Relaxed structures from a DFT study of the Σ17 (410)[001] symmetric tilt grain boundary in fluorite NiSi2

They can include metastable forms and reference structures, such as a clean host or a free molecule. Learned potentials proposed many of the starting structures, and made any amorphous part.

One form of the boundary (74 Ni and 148 Si atoms), relaxed in r2SCAN:
222
Lattice="10.7722 0 0 -2.693 11.1037 0 0 0 24.7762" pbc="T T T"
Si 1.377 0.309 0.23
Si 4.071 0.294 0.243
Si 6.762 0.288 0.238
Si 9.464 0.295 0.228
Ni 0.036 4.528 0.633
Ni 5.439 4.515 0.604
Si -1.296 8.773 0.915
Si 1.357 8.768 0.923
Si 4.101 8.778 0.899
Si 6.758 8.791 0.904
Ni 8.12 1.964 1.15
Ni 2.728 1.966 1.158
Si -1.341 6.113 1.608
Si 1.414 6.124 1.622
Si 4.102 6.135 1.58
Si 6.785 6.13 1.631
Ni 2.72 10.375 1.843
Ni 8.114 10.401 1.836
Si 4.064 3.565 2.233
Si 1.42 3.592 2.279
Si 6.774 3.562 2.264
Si 9.433 3.572 2.26
Ni 0.023 7.746 2.531
Ni 5.445 7.793 2.491
Si 1.348 0.981 2.742
Si 6.734 0.959 2.725
Si 4.072 0.931 2.756
Si 9.485 0.964 2.752
Ni 8.095 5.146 3.343
Ni 2.812 5.188 3.299
Si -1.382 9.374 3.506
Si 4.049 9.386 3.498
Si 1.424 9.403 3.564
Si 6.798 9.404 3.562
Ni 5.388 2.578 3.828
Ni 0.031 2.645 3.855
Si -1.378 6.84 4.145
Si 1.448 6.871 4.126
Si 4.154 6.842 4.161
Ni 5.402 11.061 4.232
Si 6.697 6.825 4.285
Ni -0.012 11.02 4.252
Si 6.667 4.219 5.139
Si 6.738 1.443 5.224
Si 1.366 1.469 5.232
Si 4.026 4.135 5.156
Si 9.388 4.13 5.162
Si 4.006 1.464 5.257
Si 9.421 1.479 5.26
Si 1.323 4.383 5.305
Ni 2.794 8.504 5.28
Ni 8.088 8.477 5.283
Si -1.131 10.039 6.106
Si 4.291 10.096 6.101
Ni 1.217 6.772 6.297
Si -0.971 7.246 6.426
Ni 7.974 2.79 6.547
Si 4.48 7.251 6.467
Ni 2.619 2.81 6.562
Si 6.285 8.798 6.71
Si 0.98 8.999 6.698
Ni 5.286 5.113 6.978
Ni -0.233 5.052 7.057
Si 4.004 1.087 7.548
Si 9.385 1.073 7.547
Si 1.308 1.047 7.551
Si 6.688 1.057 7.554
Ni 8.066 7.827 7.815
Ni 2.721 7.865 7.862
Si 4.007 3.643 8.14
Si 1.25 3.677 8.144
Si 6.65 3.696 8.143
Si 9.327 3.59 8.182
Ni 0.003 10.487 8.336
Ni 5.369 10.492 8.338
Si 1.271 6.188 8.592
Si 6.679 6.194 8.601
Si -1.433 6.171 8.717
Si 4.027 6.19 8.694
Ni -0.022 1.969 9.163
Ni 5.366 1.985 9.159
Si -1.369 8.846 9.327
Si 6.696 8.826 9.326
Si 1.323 8.84 9.364
Si 4.034 8.858 9.367
Ni 2.657 4.624 9.769
Ni 8.022 4.587 9.817
Si 1.328 0.29 10.045
Si 4.008 0.313 10.041
Si 9.387 0.305 10.044
Si 6.715 0.308 10.052
Ni -0.032 7.161 10.313
Ni 5.372 7.164 10.339
Si 1.315 2.99 10.734
Si 3.998 2.992 10.727
Si 9.387 2.978 10.75
Si 6.691 2.975 10.758
Ni 2.656 9.82 11.045
Ni 8.037 9.8 11.021
Si 1.316 5.599 11.358
Si 3.993 5.602 11.372
Si 6.701 5.594 11.377
Si 9.378 5.594 11.375
Ni 2.661 1.318 11.636
Ni 8.05 1.316 11.662
Si -1.388 8.159 11.939
Si 1.309 8.162 11.948
Si 4 8.165 11.948
Si 6.711 8.156 11.968
Ni -0.032 3.981 12.374
Ni 5.342 3.977 12.376
Si -1.385 10.808 12.616
Si 1.317 10.816 12.626
Si 4.009 10.81 12.631
Si 6.702 10.794 12.618
Ni 2.64 6.589 12.992
Ni 8.043 6.576 13.021
Si 1.321 2.313 13.292
Si 3.978 2.326 13.287
Si 6.722 2.335 13.311
Si 9.375 2.331 13.303
Ni -0.041 9.14 13.538
Ni 5.351 9.138 13.546
Si 1.294 4.973 14.019
Si 3.977 4.968 13.968
Si 6.665 4.98 14.01
Si 9.42 4.991 13.996
Ni -0.035 0.702 14.224
Ni 5.359 0.729 14.231
Si -1.354 7.531 14.648
Si 4.015 7.538 14.621
Si 1.305 7.542 14.652
Si 6.66 7.512 14.667
Ni 2.634 3.31 14.879
Ni 8.056 3.358 14.919
Si -1.406 10.139 15.14
Si 1.345 10.145 15.113
Si 6.731 10.123 15.13
Si 4.007 10.172 15.144
Ni 5.267 5.916 15.687
Ni -0.016 5.958 15.731
Si 1.281 1.7 15.95
Si 4.03 1.718 15.886
Si 9.461 1.729 15.894
Si 6.655 1.701 15.952
Ni 2.691 8.526 16.216
Ni 8.048 8.458 16.243
Si 6.632 4.233 16.514
Si 3.925 4.262 16.549
Si 9.457 4.264 16.533
Ni 2.677 0.043 16.62
Ni 8.091 0.084 16.64
Si 1.382 4.279 16.673
Si 1.412 6.885 17.528
Si 4.053 6.969 17.544
Si -1.309 6.974 17.55
Si -1.342 9.625 17.648
Si 4.073 9.64 17.645
Si 6.713 9.634 17.62
Si 1.341 9.661 17.612
Ni -0.009 2.627 17.671
Ni 5.285 2.6 17.668
Si 6.756 6.721 17.693
Si 3.788 1.008 18.489
Si 9.21 1.065 18.494
Ni 6.862 4.332 18.685
Si 9.05 3.857 18.815
Si 3.599 3.853 18.855
Ni 0.105 8.314 18.935
Ni 5.461 8.293 18.95
Si 7.099 2.105 19.086
Si 1.794 2.306 19.098
Ni 2.793 5.991 19.367
Ni 8.312 6.052 19.445
Si -1.306 10.031 19.936
Si 1.392 10.047 19.942
Si 4.075 10.017 19.936
Si 6.771 10.057 19.939
Ni 0.013 3.277 20.203
Ni 5.358 3.239 20.25
Si 1.429 7.408 20.531
Si 6.829 7.426 20.532
Si 4.072 7.461 20.528
Si -1.248 7.513 20.57
Ni 2.71 0.612 20.726
Ni 8.076 0.617 20.724
Si 1.4 4.91 20.989
Si 6.808 4.916 20.98
Si 4.052 4.914 21.082
Si 9.512 4.932 21.105
Ni 2.713 9.119 21.548
Ni 8.101 9.135 21.551
Si 1.383 2.278 21.714
Si 9.448 2.258 21.716
Si 4.045 2.246 21.755
Si 6.756 2.264 21.752
Ni 0.057 6.517 22.206
Ni 5.422 6.48 22.157
Si -1.307 10.799 22.432
Si 1.364 10.795 22.44
Si 4.071 10.791 22.429
Si 6.751 10.814 22.433
Ni 2.707 3.94 22.727
Ni 8.111 3.943 22.701
Si -1.308 8.126 23.138
Si 1.388 8.129 23.146
Si 4.081 8.111 23.115
Si 6.764 8.113 23.122
Ni 0.042 1.304 23.41
Ni 5.423 1.284 23.433
Si 6.763 5.504 23.746
Si -1.299 5.509 23.763
Si 1.379 5.509 23.765
Si 4.087 5.502 23.76
Ni 0.029 9.788 24.05
Ni 5.418 9.786 24.024
Si 4.079 2.939 24.336
Si 6.77 2.942 24.336
Si 9.467 2.945 24.327
Si 1.368 2.948 24.356
Ni 2.737 7.127 24.764
Ni 8.111 7.123 24.762

One form of the boundary (36 Ni and 72 Si atoms), relaxed in r2SCAN:
108
Lattice="5.3861 0 0 -2.693 11.1037 0 0 0 24.3994" pbc="T T T"
Si -0.081 1.353 0.033
Si 2.607 1.36 0.078
Ni 1.287 5.626 0.345
Si 2.608 9.871 0.641
Si -0.097 9.879 0.666
Ni 3.98 3.006 1.024
Si -0.068 7.231 1.311
Si 2.629 7.232 1.316
Ni 1.235 0.357 1.661
Si -0.045 4.644 2.002
Si 2.621 4.644 2
Ni 1.271 8.893 2.218
Si -0.067 2.002 2.64
Si 2.596 1.993 2.621
Ni -1.403 6.232 2.939
Si -0.094 10.5 3.293
Si 2.574 10.506 3.302
Ni 1.292 3.658 3.601
Si 2.652 7.903 3.829
Si -0.082 7.926 3.868
Ni 3.936 1.029 4.221
Si -0.077 5.266 4.72
Si 2.697 5.26 4.739
Ni -1.467 9.528 4.865
Si -0.055 2.621 5.181
Si 2.699 2.709 5.186
Ni 1.307 6.97 5.312
Si 2.392 10.927 6.018
Ni 1.388 1.296 6.393
Ni 4.067 4.148 6.485
Si 2.775 8.349 6.487
Si -0.114 8.366 6.543
Si 0.185 10.754 6.987
Si 2.803 2.53 7.708
Si 0.016 2.57 7.7
Ni 1.394 6.95 7.683
Si 0.049 5.169 8.218
Si 2.749 5.169 8.223
Ni 4.157 0.876 8.682
Si -0.059 7.84 9.102
Si 2.879 7.906 9.056
Ni 1.408 3.501 9.283
Si 0.021 10.344 9.529
Si 2.848 10.354 9.572
Ni -1.298 6.076 9.98
Si 0.098 1.855 10.281
Si 2.776 1.858 10.261
Ni 1.4 8.778 10.679
Si 0.08 4.495 10.891
Si 2.736 4.491 10.897
Ni 1.457 0.229 11.258
Si 0.063 7.092 11.594
Si 2.745 7.099 11.592
Ni 4.111 2.873 11.886
Si 2.774 9.751 12.233
Si 0.086 9.744 12.278
Ni 1.406 5.477 12.545
Si 0.085 1.233 12.84
Si 2.79 1.225 12.866
Ni -1.287 8.098 13.224
Si 0.064 3.871 13.516
Si 2.761 3.873 13.51
Ni 1.458 10.746 13.861
Si 0.072 6.46 14.2
Si 2.738 6.46 14.201
Ni 1.422 2.211 14.418
Si 0.097 9.111 14.821
Si 2.76 9.102 14.84
Ni 4.096 4.872 15.139
Si 0.119 0.598 15.502
Si 2.787 0.603 15.493
Ni 1.401 7.446 15.801
Si 0.041 3.201 16.029
Si 2.775 3.177 16.068
Ni -1.243 10.075 16.421
Si -0.004 5.843 16.938
Si 2.77 5.838 16.92
Ni 4.16 1.576 17.065
Si -0.006 8.395 17.386
Si 2.748 8.483 17.381
Ni 1.386 4.134 17.512
Si 0.302 0.177 18.218
Ni 1.305 9.807 18.592
Si 2.807 2.738 18.742
Si -0.082 2.755 18.686
Ni -1.374 6.956 18.684
Si 2.508 0.35 19.187
Ni 1.299 4.154 19.882
Si 2.677 8.534 19.899
Si -0.11 8.574 19.908
Si -0.056 5.935 20.423
Si 2.644 5.935 20.418
Ni -1.464 10.227 20.881
Si -0.186 3.198 21.256
Si 2.752 3.263 21.302
Ni 1.285 7.603 21.483
Si 2.672 0.76 21.729
Si -0.155 0.749 21.772
Ni 3.991 5.028 22.18
Si -0.083 9.245 22.46
Si 2.596 9.249 22.481
Ni 1.293 2.326 22.879
Si -0.043 6.613 23.097
Si 2.613 6.608 23.091
Ni 1.236 10.875 23.458
Si -0.052 4.004 23.792
Si 2.63 4.011 23.794
Ni -1.418 8.231 24.086

One form of the boundary (74 Ni and 148 Si atoms), relaxed in r2SCAN:
222
Lattice="10.7722 0 0 2.693 11.1037 0 0 0 24.7584" pbc="T T T"
Ni 6.801 6.885 0.249
Ni 12.195 6.883 0.205
Si 0.07 0.047 0.537
Si 2.77 0.049 0.503
Si 5.434 0.047 0.531
Si 8.14 0.042 0.533
Ni 9.466 4.294 0.844
Ni 4.1 4.273 0.895
Si 2.753 8.548 1.137
Si 5.464 8.548 1.135
Si 10.842 8.551 1.139
Si 8.141 8.533 1.193
Ni 1.424 1.623 1.563
Ni 6.787 1.615 1.553
Si 2.742 5.895 1.824
Si 10.798 5.914 1.808
Si 5.487 5.879 1.869
Si 8.14 5.933 1.981
Ni 6.788 10.165 2.104
Ni 12.185 10.164 2.109
Si 2.727 3.31 2.533
Si 8.134 3.334 2.545
Si 10.805 3.304 2.515
Si 5.462 3.261 2.562
Ni 4.107 7.572 2.7
Ni 9.535 7.612 2.719
Si 2.747 0.599 3.169
Si 8.112 0.626 3.197
Si 10.828 0.624 3.177
Si 5.473 0.603 3.286
Ni 6.761 4.908 3.545
Ni 1.345 4.969 3.461
Si 2.759 9.172 3.746
Si 5.434 9.212 3.74
Si 8.174 9.165 3.821
Si 10.865 9.189 3.8
Ni 9.469 2.246 4.03
Ni 4.046 2.253 4.055
Si 2.861 6.514 4.308
Si 10.756 6.612 4.301
Si 5.61 6.722 4.281
Ni 4.054 10.653 4.896
Ni 9.573 10.698 4.898
Si 2.689 3.965 5.086
Si 5.842 3.407 5.158
Ni 12.265 8.2 5.347
Si 7.623 1.811 5.397
Ni 6.726 8.476 5.424
Si 2.544 1.463 5.539
Si 11.026 1.611 5.502
Si 7.98 4.702 5.639
Si 11.082 4.471 5.679
Ni 4.382 5.4 5.707
Si 8.076 6.968 6.434
Ni 9.425 3.064 6.519
Si 10.737 6.991 6.603
Ni 4.118 2.907 6.656
Si 2.79 6.881 6.705
Si 5.437 7.143 6.72
Si 10.786 9.633 6.678
Si 2.728 9.647 6.77
Si 5.332 9.743 6.829
Si 8.133 9.825 6.756
Si 5.401 1.191 7.625
Ni 6.651 5.481 7.605
Ni 12.028 5.455 7.633
Si 7.997 1.308 7.669
Si 2.718 1.314 7.828
Si 10.68 1.303 7.763
Ni 9.378 8.141 8.012
Ni 3.991 8.158 8.165
Si 8.037 3.845 8.306
Si 2.697 3.831 8.354
Si 5.322 3.843 8.381
Si 10.672 3.818 8.386
Ni 12.025 10.71 8.487
Ni 6.636 10.696 8.637
Si 2.644 6.483 9.15
Si 8.034 6.521 9.057
Si 10.679 6.503 9.124
Si 5.327 6.479 9.16
Ni 1.279 2.184 9.391
Ni 6.704 2.207 9.363
Si 8.01 9.1 9.607
Si 10.721 9.115 9.599
Si 2.588 9.131 9.651
Si 5.354 9.104 9.712
Ni 9.331 4.833 10.016
Ni 3.98 4.821 10.054
Si 2.63 0.548 10.333
Si 10.685 0.537 10.276
Si 5.323 0.578 10.251
Si 8.029 0.554 10.267
Ni 6.707 7.485 10.728
Ni 12.043 7.513 10.724
Si 2.621 3.208 10.972
Si 5.356 3.21 10.973
Si 7.993 3.22 10.981
Si 10.707 3.222 10.965
Ni 3.951 10.058 11.323
Ni 9.363 10.059 11.255
Si 2.636 5.839 11.644
Si 10.688 5.843 11.635
Si 5.337 5.82 11.671
Si 8.021 5.83 11.658
Ni 3.998 1.564 11.894
Ni 9.367 1.555 11.885
Si 2.633 8.454 12.341
Si 5.331 8.462 12.326
Si 8.033 8.481 12.319
Si 10.692 8.481 12.315
Ni 1.271 4.221 12.584
Ni 6.664 4.218 12.628
Si 5.326 11.062 12.912
Si 8.031 11.057 12.911
Si 10.695 11.054 12.882
Si 13.395 11.057 12.917
Ni 4 6.81 13.223
Ni 9.365 6.831 13.275
Si 2.624 2.553 13.519
Si 8.001 2.556 13.514
Si 10.713 2.556 13.516
Si 5.324 2.57 13.572
Ni 6.678 9.489 13.932
Ni 12.041 9.481 13.942
Si 2.667 5.189 14.187
Si 7.978 5.225 14.248
Si 10.723 5.209 14.203
Si 5.325 5.171 14.36
Ni 1.281 0.94 14.489
Ni 6.678 0.939 14.483
Si 2.661 7.8 14.895
Si 5.331 7.769 14.924
Si 8.003 7.842 14.941
Si 10.738 7.793 14.912
Ni 3.931 3.491 15.098
Ni 9.358 3.532 15.079
Si 10.718 10.505 15.548
Si 2.637 10.479 15.556
Si 5.354 10.478 15.576
Si 7.992 10.501 15.665
Ni 12.12 6.135 15.84
Ni 6.705 6.195 15.925
Si 8.032 1.892 16.119
Si 10.706 1.932 16.125
Si 2.6 1.915 16.179
Si 5.291 1.939 16.2
Ni 3.997 8.858 16.41
Ni 9.419 8.851 16.434
Si 7.855 4.382 16.66
Si 2.709 4.492 16.681
Si 10.605 4.59 16.687
Ni 3.892 0.405 17.277
Ni 9.411 0.451 17.275
Si 10.776 7.138 17.465
Si 7.623 7.696 17.538
Ni 1.2 2.904 17.726
Ni 6.739 2.628 17.803
Si 5.843 9.293 17.777
Si 2.439 9.492 17.881
Si 10.922 9.641 17.918
Si 5.485 6.402 18.018
Ni 9.083 5.703 18.086
Si 2.383 6.633 18.058
Si 5.39 4.135 18.814
Ni 4.04 8.04 18.898
Si 2.728 4.113 18.983
Ni 9.347 8.197 19.036
Si 5.332 1.278 19.135
Si 2.679 1.471 19.057
Si 10.737 1.456 19.149
Si 8.028 3.96 19.099
Si 10.675 4.223 19.085
Si 8.133 1.361 19.208
Ni 1.437 5.649 20.012
Ni 6.814 5.623 19.984
Si 5.468 9.795 20.048
Si 8.065 9.913 20.005
Si 2.785 9.8 20.142
Si 10.747 9.789 20.207
Ni 4.087 2.963 20.391
Ni 9.475 2.946 20.544
Si 5.428 7.259 20.685
Si 10.768 7.273 20.734
Si 2.794 7.286 20.765
Si 8.144 7.26 20.76
Ni 1.44 0.394 20.866
Ni 6.829 0.408 21.016
Si 5.431 4.583 21.436
Si 2.786 4.601 21.504
Si 8.138 4.624 21.54
Si 10.821 4.621 21.529
Ni 6.761 8.896 21.742
Ni 12.187 8.92 21.77
Si 2.744 1.989 21.978
Si 5.456 2.004 21.986
Si 10.878 1.973 22.03
Si 8.111 2 22.091
Ni 4.134 6.271 22.395
Ni 9.485 6.282 22.434
Si 5.436 10.55 22.646
Si 8.142 10.525 22.631
Si 2.78 10.567 22.655
Si 10.835 10.556 22.712
Ni 1.422 3.59 23.103
Ni 6.758 3.619 23.107
Si 2.758 7.882 23.344
Si 5.473 7.884 23.36
Si 8.109 7.894 23.352
Si 10.845 7.896 23.351
Ni 4.103 1.044 23.634
Ni 9.515 1.046 23.702
Si 2.777 5.261 24.014
Si 5.444 5.274 24.037
Si 10.829 5.264 24.023
Si 8.128 5.283 24.05
Ni 4.098 9.549 24.264
Ni 9.467 9.539 24.273
Si 2.773 2.623 24.694
Si 5.432 2.623 24.699
Si 8.135 2.641 24.705
Si 10.833 2.65 24.72

One form of the boundary (38 Ni and 76 Si atoms), relaxed in r2SCAN:
114
Lattice="5.3861 0 0 -2.693 11.1037 0 0 0 25.4587" pbc="T T T"
Ni 0.035 9.085 0.26
Si 1.428 2.207 0.59
Si 4.08 2.209 0.588
Ni 2.734 6.527 0.866
Si -1.307 10.704 1.292
Si 1.406 10.701 1.278
Ni 0.055 3.877 1.455
Si -1.34 8.146 1.901
Si 1.4 8.139 1.897
Ni 2.775 1.185 2.23
Si -1.285 5.501 2.438
Si 1.379 5.51 2.442
Ni 2.706 9.76 2.914
Si 4.13 2.85 3.1
Si 1.405 2.854 3.072
Ni 0.03 7.148 3.429
Si 1.413 0.237 3.892
Ni 2.763 4.445 3.962
Si 4.058 0.275 4.096
Si -1.324 8.777 4.606
Si 1.294 8.813 4.604
Ni 0.129 1.97 4.68
Si -1.366 6.117 4.958
Si 1.379 6.056 4.961
Si 1.491 3.553 5.691
Ni -0.102 10.459 5.676
Si 3.977 3.334 5.78
Ni 2.648 7.572 5.917
Si 1.245 1.082 6.475
Ni 4.202 1.097 6.541
Si -0.067 5.045 6.656
Ni 2.587 2.977 7.646
Si -1.244 7.591 7.581
Si 1.141 7.664 7.576
Si -1.155 10.116 7.931
Si 1.249 10.305 7.859
Si 4.018 1.592 8.745
Ni -0.048 5.885 8.651
Si 1.277 1.573 8.833
Ni 2.646 8.752 9.022
Si 1.354 4.204 9.285
Si 3.925 4.195 9.293
Ni 2.64 0.007 9.806
Si 1.359 6.949 10.05
Si -1.454 6.945 10.058
Ni -0.05 2.589 10.379
Si -1.419 9.529 10.744
Si 1.319 9.536 10.727
Ni 2.647 5.243 11.005
Si 1.297 0.989 11.42
Si 3.989 0.999 11.386
Ni -0.05 7.894 11.693
Si 1.3 3.622 11.954
Si 3.997 3.625 11.957
Ni 2.628 10.502 12.408
Si -1.376 6.216 12.609
Si 1.281 6.22 12.601
Ni 2.658 2.019 12.989
Si -1.387 8.894 13.317
Si 1.265 8.897 13.32
Ni -0.041 4.577 13.595
Si 1.287 0.403 14.007
Si 4 0.399 14.021
Ni 2.638 7.227 14.184
Si 1.293 2.964 14.626
Si 4.033 2.958 14.63
Ni -0.082 9.919 14.96
Si 1.314 5.594 15.172
Si 3.978 5.603 15.167
Ni -0.013 1.343 15.644
Si -1.437 8.254 15.829
Si 1.288 8.25 15.802
Ni 2.663 3.956 16.158
Si 1.28 10.867 16.622
Ni -0.07 6.658 16.691
Si -1.365 10.829 16.825
Si 1.399 2.29 17.333
Si 4.017 2.327 17.335
Ni 2.564 9.133 17.409
Si 1.314 5.048 17.691
Si 4.059 4.987 17.687
Ni 2.795 0.644 18.406
Si 1.202 7.55 18.42
Si -1.284 7.77 18.509
Ni 0.045 3.532 18.646
Si 1.448 10.022 19.204
Ni -1.509 10.006 19.271
Si 2.76 6.059 19.385
Si 1.552 3.44 20.305
Si 3.937 3.512 20.31
Ni 0.106 8.126 20.375
Si 1.444 0.798 20.588
Si 3.848 0.987 20.66
Ni 2.741 5.219 21.38
Si -1.325 9.512 21.474
Si 1.416 9.531 21.562
Ni 0.047 2.351 21.751
Si -1.232 6.909 22.022
Si 1.339 6.9 22.015
Ni 0.053 11.097 22.536
Si 1.334 4.154 22.779
Si 4.147 4.159 22.787
Ni 2.743 8.515 23.108
Si 1.374 1.568 23.456
Si 4.112 1.575 23.473
Ni 0.046 5.86 23.734
Si -1.296 10.105 24.115
Si 1.396 10.115 24.149
Ni 2.743 3.21 24.422
Si -1.304 7.479 24.686
Si 1.393 7.482 24.683
Ni 0.065 0.602 25.138
Si 1.412 4.884 25.331
Si 4.069 4.888 25.338

One form of the boundary (38 Ni and 76 Si atoms), relaxed in r2SCAN:
114
Lattice="5.3861 0 0 -2.693 11.1037 0 0 0 25.6409" pbc="T T T"
Ni 0.003 8.527 0.192
Si 1.363 1.586 0.576
Si 4.017 1.582 0.572
Ni 2.697 5.877 0.828
Si -1.379 10.112 1.193
Si 1.373 10.119 1.223
Ni 0.003 3.24 1.427
Si -1.368 7.543 1.831
Si 1.384 7.544 1.823
Ni 2.674 0.554 2.208
Si 1.342 4.852 2.402
Si 4.079 4.872 2.393
Ni 2.701 9.16 2.869
Si 4.049 2.226 3.131
Si 1.317 2.268 3.164
Ni 0.02 6.594 3.388
Ni 2.747 3.873 3.947
Si -1.33 10.748 3.939
Si 1.28 10.744 4.033
Si -1.305 8.227 4.538
Si 1.302 8.242 4.545
Ni -0.054 1.312 4.715
Si 1.403 5.482 4.832
Si 4.01 5.523 4.832
Si 1.802 0.926 5.968
Si 3.598 2.49 5.968
Ni 2.685 7.139 5.968
Ni -0.02 9.669 5.968
Si 1.403 5.482 7.104
Si 4.01 5.523 7.104
Ni -0.054 1.312 7.221
Si -1.305 8.227 7.398
Si 1.302 8.242 7.391
Si 1.28 10.744 7.902
Ni 2.747 3.873 7.989
Si -1.33 10.748 7.997
Ni 0.02 6.594 8.548
Si 4.049 2.226 8.805
Si 1.317 2.268 8.771
Ni 2.701 9.16 9.066
Si 1.342 4.852 9.534
Si 4.079 4.872 9.543
Ni 2.674 0.554 9.728
Si -1.368 7.543 10.105
Si 1.384 7.544 10.113
Ni 0.003 3.24 10.509
Si -1.379 10.112 10.743
Si 1.373 10.119 10.713
Ni 2.697 5.877 11.107
Si 1.363 1.586 11.36
Si 4.017 1.582 11.363
Ni 0.003 8.527 11.744
Si 1.364 4.231 12.081
Si 4.024 4.226 12.075
Ni 0 0 12.378
Si -1.331 6.878 12.681
Si 1.329 6.873 12.675
Ni 2.69 2.577 13.012
Si -1.324 9.522 13.393
Si 1.33 9.517 13.397
Ni -0.004 5.227 13.649
Si 1.32 0.985 14.044
Si 4.072 0.991 14.013
Ni 2.69 7.864 14.248
Si 1.309 3.559 14.643
Si 4.061 3.561 14.651
Ni 0.019 10.55 15.028
Si -1.386 6.232 15.213
Si 1.351 6.252 15.223
Ni -0.008 1.944 15.69
Si 1.376 8.836 15.985
Si -1.356 8.878 15.951
Ni 2.673 4.51 16.209
Si 4.023 0.356 16.759
Ni -0.054 7.231 16.767
Si 1.413 0.36 16.854
Si 1.391 2.862 17.365
Si 3.998 2.877 17.358
Ni 2.748 9.792 17.535
Si -1.317 5.581 17.652
Si 1.29 5.622 17.652
Ni 2.713 1.435 18.788
Ni 0.008 3.965 18.788
Si -0.905 8.614 18.788
Si 0.891 10.178 18.788
Si -1.317 5.581 19.924
Si 1.29 5.622 19.924
Ni 2.748 9.792 20.042
Si 1.391 2.862 20.211
Si 3.998 2.877 20.218
Si 1.413 0.36 20.723
Si 4.023 0.356 20.818
Ni -0.054 7.231 20.809
Ni 2.673 4.51 21.368
Si 1.376 8.836 21.592
Si -1.356 8.878 21.625
Ni -0.008 1.944 21.887
Si -1.386 6.232 22.363
Si 1.351 6.252 22.354
Ni 0.019 10.55 22.549
Si 1.309 3.559 22.933
Si 4.061 3.561 22.926
Ni 2.69 7.864 23.329
Si 1.32 0.985 23.533
Si 4.072 0.991 23.563
Ni -0.004 5.227 23.928
Si -1.324 9.522 24.184
Si 1.33 9.517 24.18
Ni 2.69 2.577 24.564
Si -1.331 6.878 24.896
Si 1.329 6.873 24.902
Ni 0 0 25.199
Si 1.364 4.231 25.496
Si 4.024 4.226 25.501
